Relaxed point defects in ScSbTe3 (Pnma)

Each is one defect in a periodic cell, named by the atoms that it adds and removes. Nearby atoms may have rearranged, and its site needn't be the most stable one. Unless it was free, the lattice is the bulk crystal's, which may come from another functional.

Mg in place of one Sc atom (MgSb12Sc11Te36, charge -1), relaxed in r2SCAN:
60
Lattice="10.6314 0 0 0 12.6316 0 0 0 15.0956" pbc="T T T"
Te 7.131 5.28 0.42
Te 7.132 9.466 0.416
Mg 1.54 1.051 0.534
Te 7.126 1.061 0.454
Sc 1.571 5.252 0.591
Sc 1.581 9.487 0.574
Te 0.005 3.175 1.81
Te 0.018 7.367 1.793
Te 0.012 11.54 1.816
Sb 4.797 3.152 2.081
Sb 4.804 7.375 2.118
Sb 4.808 11.594 2.06
Te 3.082 1.044 3.03
Te 3.107 5.259 3.133
Te 3.111 9.489 3.119
Te 8.374 1.051 4.446
Te 8.377 5.275 4.452
Te 8.377 9.471 4.453
Sb 10.114 3.167 5.376
Sb 10.109 7.379 5.425
Sb 10.119 11.589 5.386
Te 5.356 3.148 5.754
Te 5.366 7.367 5.752
Te 5.358 11.579 5.752
Sc 6.895 1.051 7.019
Sc 6.892 5.253 7.016
Sc 6.895 9.483 7.018
Te 1.778 1.053 7.133
Te 1.782 5.265 7.122
Te 1.789 9.475 7.119
Te 8.855 3.159 7.968
Te 8.843 7.368 7.994
Te 8.855 11.582 7.972
Sc 3.73 3.152 8.097
Sc 3.736 7.369 8.096
Sc 3.732 11.591 8.094
Te 5.272 1.058 9.368
Te 5.263 5.266 9.361
Te 5.262 9.481 9.36
Sb 0.507 1.047 9.73
Sb 0.51 5.25 9.691
Sb 0.513 9.47 9.684
Te 2.247 3.16 10.664
Te 2.239 7.367 10.651
Te 2.245 11.577 10.658
Te 7.513 3.173 11.995
Te 7.53 7.365 11.974
Te 7.523 11.574 12.002
Sb 5.825 1.048 13.017
Sb 5.793 5.252 13.008
Sb 5.805 9.47 12.995
Te 10.574 1.064 13.246
Te 0.005 5.269 13.297
Te 10.63 9.491 13.288
Sc 9.083 3.157 14.535
Sc 9.061 7.377 14.508
Sc 9.092 11.601 14.542
Te 3.548 3.189 14.635
Te 3.548 11.547 14.62
Te 3.51 7.362 14.681

Mg in place of one Sc atom (MgSb12Sc11Te36, charge +1), loosely relaxed in r2SCAN:
60
Lattice="10.6314 0 0 0 12.6316 0 0 0 15.0956" pbc="T T T"
Te 7.008 1.125 0.425
Sc 1.629 5.282 0.351
Te 7.114 9.459 0.45
Te 7.125 5.411 0.478
Sc 1.569 9.449 0.605
Mg 1.971 0.715 0.766
Te 0.021 2.857 1.231
Te 0.052 7.242 1.731
Te 0.043 11.487 1.913
Sb 4.864 3.185 2.176
Sb 4.648 7.292 2.195
Sb 4.885 11.513 2.176
Te 2.921 5.153 3.067
Te 3.246 1.048 3.211
Te 3.056 9.458 3.159
Te 8.427 1.091 4.431
Te 8.47 5.226 4.431
Te 8.381 9.432 4.43
Sb 10.109 11.562 5.324
Sb 10.133 7.371 5.458
Sb 10.121 3.159 5.599
Te 5.331 7.363 5.722
Te 5.374 3.165 5.753
Te 5.363 11.543 5.768
Sc 6.901 1.031 6.984
Te 1.857 1.057 7.01
Sc 6.888 5.283 6.969
Sc 6.906 9.452 6.997
Te 1.777 5.268 7.131
Te 1.788 9.483 7.105
Te 8.865 11.573 7.935
Te 8.84 7.355 7.99
Sc 3.733 3.182 8.114
Te 8.778 3.16 8.072
Sc 3.725 7.39 8.101
Sc 3.732 11.561 8.124
Te 5.256 1.042 9.34
Te 5.268 5.302 9.331
Te 5.296 9.484 9.37
Sb 0.513 1.046 9.485
Sb 0.492 9.477 9.637
Sb 0.521 5.278 9.719
Te 2.193 3.127 10.656
Te 2.232 7.403 10.665
Te 2.164 11.617 10.66
Te 7.343 3.154 11.858
Te 7.556 7.396 11.947
Te 7.66 11.709 12.039
Sb 5.95 9.547 12.912
Sb 5.718 1.021 12.973
Sb 5.764 5.311 13.059
Te 10.525 5.324 13.166
Te 10.611 9.639 13.334
Te 0.037 1.355 13.859
Sc 8.689 3.394 14.33
Sc 9.077 7.456 14.465
Te 3.524 7.382 14.632
Te 3.664 3.176 14.668
Te 3.643 11.443 14.692
Sc 9.008 11.571 14.728

Mg in place of one Sc atom (MgSb12Sc11Te36, atomic moments summing to 0.6 μB), relaxed in r2SCAN:
60
Lattice="10.6314 0 0 0 12.6316 0 0 0 15.0956" pbc="T T T"
Mg 1.524 1.054 0.516
Te 7.143 1.061 0.49
Te 7.151 5.278 0.459
Sc 1.588 9.494 0.55
Te 7.152 9.467 0.456
Sc 1.576 5.265 0.558
Te 0.033 3.193 1.815
Te 0.046 7.376 1.796
Te 0.032 11.543 1.816
Sb 4.771 3.15 2.04
Sb 4.79 11.593 2.037
Sb 4.786 7.374 2.093
Te 3.062 1.053 3.002
Te 3.088 5.266 3.1
Te 3.097 9.496 3.093
Te 8.38 1.058 4.459
Te 8.384 5.276 4.461
Te 8.382 9.479 4.463
Sb 10.106 3.169 5.422
Sb 10.106 11.594 5.432
Sb 10.097 7.383 5.462
Te 5.354 3.148 5.744
Te 5.366 7.366 5.74
Te 5.356 11.582 5.745
Sc 6.89 1.053 7.023
Sc 6.888 5.253 7.019
Sc 6.887 9.484 7.02
Te 1.792 1.053 7.118
Te 1.797 5.264 7.101
Te 1.799 9.474 7.102
Te 8.838 3.158 7.995
Te 8.825 7.369 8.017
Te 8.837 11.578 8.001
Sc 3.734 3.151 8.095
Sc 3.737 7.367 8.092
Sc 3.734 11.587 8.094
Te 5.268 1.054 9.38
Te 5.262 5.264 9.373
Te 5.259 9.476 9.372
Sb 0.519 1.043 9.702
Sb 0.524 5.246 9.66
Sb 0.521 9.465 9.658
Te 2.238 7.363 10.645
Te 2.247 3.155 10.658
Te 2.242 11.571 10.653
Te 7.533 3.163 12.022
Te 7.548 7.356 11.994
Te 7.541 11.569 12.021
Sb 5.846 1.051 13.045
Sb 5.819 5.254 13.036
Sb 5.833 9.469 13.025
Te 10.546 1.059 13.229
Te 10.604 5.265 13.28
Te 10.606 9.488 13.275
Sc 9.059 7.373 14.526
Te 3.527 3.19 14.587
Sc 9.082 3.152 14.558
Te 3.505 7.363 14.637
Te 3.543 11.546 14.582
Sc 9.087 11.593 14.558

Mg in place of one Sc atom (MgSb12Sc11Te36, charge -1), relaxed in r2SCAN+rVV10:
60
Lattice="10.5398 0 0 0 12.5595 0 0 0 14.7083" pbc="T T T"
Te 7.042 5.253 0.449
Te 7.043 9.413 0.447
Mg 1.575 1.042 0.507
Te 7.034 1.054 0.477
Sc 1.602 9.429 0.544
Sc 1.589 5.222 0.559
Te 0.034 3.149 1.792
Te 0.046 7.322 1.782
Te 0.04 11.476 1.798
Sb 4.786 3.135 2.088
Sb 4.797 7.329 2.126
Sb 4.795 11.524 2.066
Te 3.045 1.037 3.012
Te 3.065 5.229 3.111
Te 3.07 9.426 3.097
Te 8.297 1.045 4.279
Te 8.297 5.24 4.282
Te 8.299 9.417 4.286
Sb 10.069 3.149 5.175
Sb 10.059 7.337 5.223
Sb 10.071 11.527 5.187
Te 5.337 3.127 5.578
Te 5.346 7.324 5.577
Te 5.339 11.514 5.576
Sc 6.872 5.22 6.85
Te 1.738 1.048 6.902
Sc 6.876 1.043 6.855
Te 1.743 5.232 6.895
Te 1.746 9.42 6.891
Sc 6.872 9.429 6.854
Te 8.805 3.142 7.804
Te 8.793 7.327 7.826
Te 8.805 11.512 7.812
Sc 3.658 3.133 7.872
Sc 3.664 7.329 7.873
Sc 3.66 11.527 7.869
Te 5.19 5.234 9.146
Te 5.188 9.43 9.149
Te 5.199 1.053 9.156
Sb 0.462 1.038 9.54
Sb 0.468 5.22 9.495
Sb 0.471 9.415 9.492
Te 2.229 3.142 10.443
Te 2.225 7.326 10.434
Te 2.231 11.513 10.438
Te 7.467 3.158 11.627
Te 7.484 7.325 11.606
Te 7.473 11.508 11.632
Sb 5.743 1.046 12.615
Sb 5.714 5.224 12.612
Sb 5.726 9.417 12.603
Te 10.466 1.062 12.891
Te 10.511 5.241 12.923
Te 10.51 9.443 12.917
Sc 8.964 3.145 14.179
Te 3.539 3.167 14.225
Sc 8.95 7.339 14.153
Te 3.539 11.487 14.208
Sc 8.974 11.535 14.184
Te 3.507 7.32 14.267

Mg in place of one Sc atom (MgSb12Sc11Te36, charge +1), relaxed in r2SCAN+rVV10:
60
Lattice="10.5398 0 0 0 12.5595 0 0 0 14.7083" pbc="T T T"
Sc 1.636 5.247 0.349
Te 6.931 1.103 0.457
Te 7.028 5.379 0.514
Te 7.033 9.407 0.486
Sc 1.595 9.398 0.56
Mg 1.995 0.743 0.692
Te 0.043 2.838 1.256
Te 0.08 7.219 1.732
Te 0.083 11.441 1.868
Sb 4.844 3.161 2.175
Sb 4.644 7.259 2.197
Sb 4.855 11.462 2.171
Te 2.896 5.12 3.054
Te 3.014 9.408 3.129
Te 3.17 1.05 3.173
Te 8.38 5.197 4.236
Te 8.33 1.069 4.252
Te 8.292 9.379 4.264
Sb 10.049 11.494 5.137
Sb 10.079 7.328 5.243
Sb 10.062 3.134 5.363
Te 5.313 7.316 5.544
Te 5.35 3.146 5.582
Te 5.331 11.475 5.598
Sc 6.871 1.019 6.816
Te 1.79 1.051 6.826
Sc 6.869 5.251 6.794
Sc 6.878 9.4 6.839
Te 1.745 5.237 6.895
Te 1.74 9.429 6.898
Te 8.794 7.312 7.812
Te 8.801 11.507 7.783
Te 8.752 3.142 7.869
Sc 3.667 3.169 7.902
Sc 3.657 7.346 7.879
Sc 3.655 11.495 7.917
Te 5.185 1.038 9.133
Te 5.206 5.276 9.123
Te 5.218 9.43 9.165
Sb 0.472 1.044 9.332
Sb 0.483 5.249 9.509
Sb 0.452 9.422 9.468
Te 2.189 3.123 10.45
Te 2.223 7.353 10.446
Te 2.156 11.551 10.47
Te 7.341 3.133 11.498
Te 7.515 7.352 11.586
Te 7.607 11.642 11.662
Sb 5.873 9.484 12.529
Sb 5.66 1.023 12.57
Sb 5.699 5.274 12.658
Te 10.408 5.286 12.819
Te 10.489 9.564 12.954
Te 0.016 1.344 13.457
Sc 8.594 3.359 14.006
Sc 8.966 7.405 14.127
Te 3.64 3.161 14.248
Te 3.519 7.338 14.211
Te 3.634 11.379 14.255
Sc 8.905 11.511 14.347

Mg in place of one Sc atom (MgSb12Sc11Te36, atomic moments summing to 0.6 μB), relaxed in r2SCAN+rVV10:
60
Lattice="10.5398 0 0 0 12.5595 0 0 0 14.7083" pbc="T T T"
Mg 1.566 1.051 0.504
Te 7.046 1.054 0.503
Te 7.056 5.25 0.474
Sc 1.603 9.44 0.541
Te 7.054 9.415 0.467
Sc 1.59 5.237 0.551
Te 0.053 3.164 1.811
Te 0.06 7.334 1.8
Te 0.054 11.486 1.812
Sb 4.777 3.134 2.072
Sb 4.791 7.33 2.116
Sb 4.788 11.525 2.055
Te 3.04 1.044 3.003
Te 3.062 5.236 3.099
Te 3.068 9.434 3.09
Te 8.294 1.053 4.293
Te 8.297 5.246 4.294
Te 8.295 9.423 4.3
Sb 10.054 3.151 5.216
Sb 10.055 11.53 5.226
Sb 10.048 7.34 5.256
Te 5.344 3.128 5.572
Te 5.356 7.326 5.57
Te 5.344 11.514 5.574
Te 1.753 1.048 6.888
Sc 6.871 1.043 6.869
Te 1.759 5.235 6.877
Sc 6.869 5.22 6.863
Te 1.761 9.423 6.874
Sc 6.869 9.431 6.87
Te 8.791 3.138 7.837
Te 8.795 11.51 7.842
Sc 3.665 3.132 7.872
Sc 3.67 7.327 7.872
Te 8.783 7.324 7.853
Sc 3.667 11.527 7.872
Te 5.196 1.051 9.179
Te 5.187 5.233 9.167
Te 5.183 9.427 9.174
Sb 0.479 1.032 9.517
Sb 0.483 5.217 9.469
Sb 0.486 9.41 9.465
Te 2.231 3.136 10.441
Te 2.23 7.32 10.432
Te 2.235 11.504 10.437
Te 7.476 3.16 11.65
Te 7.496 7.324 11.624
Te 7.49 11.514 11.651
Sb 5.754 1.054 12.636
Sb 5.728 5.233 12.632
Sb 5.746 9.425 12.614
Te 10.45 1.056 12.876
Te 10.499 5.237 12.914
Te 10.497 9.436 12.912
Sc 8.972 3.138 14.199
Te 3.527 3.171 14.207
Te 3.502 7.324 14.247
Sc 8.954 7.332 14.17
Te 3.534 11.486 14.192
Sc 8.978 11.527 14.201

One Te vacancy (Sb12Sc12Te35), relaxed in r2SCAN+rVV10:
59
Lattice="10.5398 0 0 10.5398 12.5595 0 21.0796 0 14.7083" pbc="T T T"
Te 7.036 1.047 0.431
Sc 1.688 1.047 0.513
Te 7.092 5.23 0.552
Sc 12.199 5.24 0.576
Sc 12.199 9.413 0.576
Te 17.632 9.423 0.552
Te 10.727 3.072 1.848
Te 10.655 7.326 1.827
Te 21.267 11.581 1.848
Sb 15.189 2.821 2.024
Sb 15.189 11.832 2.024
Sb 15.318 7.326 2.176
Te 13.659 5.115 3.079
Te 13.659 9.538 3.079
Te 8.289 1.047 4.271
Te 18.832 5.227 4.257
Te 18.832 9.426 4.257
Sb 20.562 3.14 5.235
Sb 20.561 7.326 5.223
Sb 20.562 11.513 5.235
Te 15.811 3.1 5.565
Te 15.829 7.326 5.576
Te 26.351 11.553 5.565
Sc 17.383 1.047 6.842
Sc 17.361 5.211 6.814
Sc 27.901 9.442 6.814
Te 12.29 1.047 6.908
Te 22.827 5.237 6.894
Te 22.827 9.416 6.894
Te 19.29 3.145 7.817
Te 19.271 7.326 7.797
Te 29.83 11.507 7.817
Sc 14.204 3.146 7.901
Sc 24.743 7.326 7.908
Sc 24.744 11.507 7.901
Te 15.744 1.047 9.177
Te 26.29 5.232 9.16
Te 26.29 9.421 9.16
Sb 21.548 1.047 9.471
Sb 21.546 5.241 9.456
Sb 21.546 9.412 9.456
Te 23.267 3.145 10.446
Te 33.806 11.507 10.446
Te 23.272 7.326 10.455
Te 28.672 3.143 11.664
Te 28.633 7.326 11.659
Te 28.672 11.509 11.664
Sb 26.889 1.047 12.504
Sb 26.94 5.223 12.673
Sb 26.94 9.43 12.673
Te 21.085 1.047 12.989
Te 31.6 5.224 12.98
Te 31.6 9.429 12.98
Te 24.601 3.122 14.166
Sc 30.058 7.326 14.237
Te 35.14 11.531 14.166
Sc 30.082 3.159 14.261
Te 35.177 7.326 14.269
Sc 30.082 11.494 14.261

One Sb vacancy (Sb11Sc12Te36, net moment 0.7 μB), relaxed in r2SCAN+rVV10:
59
Lattice="10.5398 0 0 10.5398 12.5595 0 21.0796 0 14.7083" pbc="T T T"
Te 7.075 1.019 0.476
Sc 12.159 1.012 0.546
Te 7.095 5.19 0.493
Sc 12.163 5.206 0.522
Sc 12.176 9.402 0.544
Te 17.634 9.381 0.486
Te 10.633 3.126 1.819
Te 10.639 7.305 1.802
Te 21.179 11.481 1.826
Sb 15.325 3.113 2.149
Sb 15.347 7.321 2.095
Sb 15.335 11.5 2.149
Te 13.586 1.028 3.117
Te 13.613 5.23 3.08
Te 13.614 9.396 3.099
Te 18.799 5.329 4.249
Te 8.249 1.075 4.266
Te 18.848 9.522 4.313
Sb 20.497 3.207 5.199
Sb 20.529 7.391 5.322
Sb 20.508 11.595 5.38
Te 15.826 3.172 5.576
Te 15.847 7.421 5.591
Te 26.305 11.561 5.649
Te 22.868 5.272 6.738
Sc 17.375 1.053 6.85
Sc 17.35 5.303 6.827
Sc 27.929 9.52 6.877
Te 22.828 9.506 6.961
Te 12.224 1.228 7.187
Te 19.216 3.238 7.769
Sc 14.261 3.188 7.908
Te 19.249 7.374 7.877
Sc 24.701 7.368 7.889
Te 29.792 11.583 7.924
Sc 24.71 11.566 8.024
Te 15.781 1.107 9.194
Sb 21.477 5.085 9.195
Te 26.236 5.262 9.187
Te 26.265 9.412 9.201
Te 22.575 2.382 9.731
Sb 32.268 9.461 9.659
Te 23.27 7.159 10.406
Te 34.029 11.388 10.621
Te 28.638 3.117 11.632
Te 28.615 7.298 11.639
Te 28.624 11.479 11.645
Sb 26.902 1.021 12.588
Sb 26.909 5.198 12.629
Sb 26.882 9.397 12.621
Te 21.095 0.996 12.935
Te 31.627 5.156 12.897
Te 31.593 9.379 12.953
Sc 30.084 3.08 14.193
Sc 30.08 7.261 14.185
Te 35.156 7.303 14.233
Sc 30.078 11.504 14.211
Te 24.611 3.108 14.262
Te 35.181 11.486 14.268
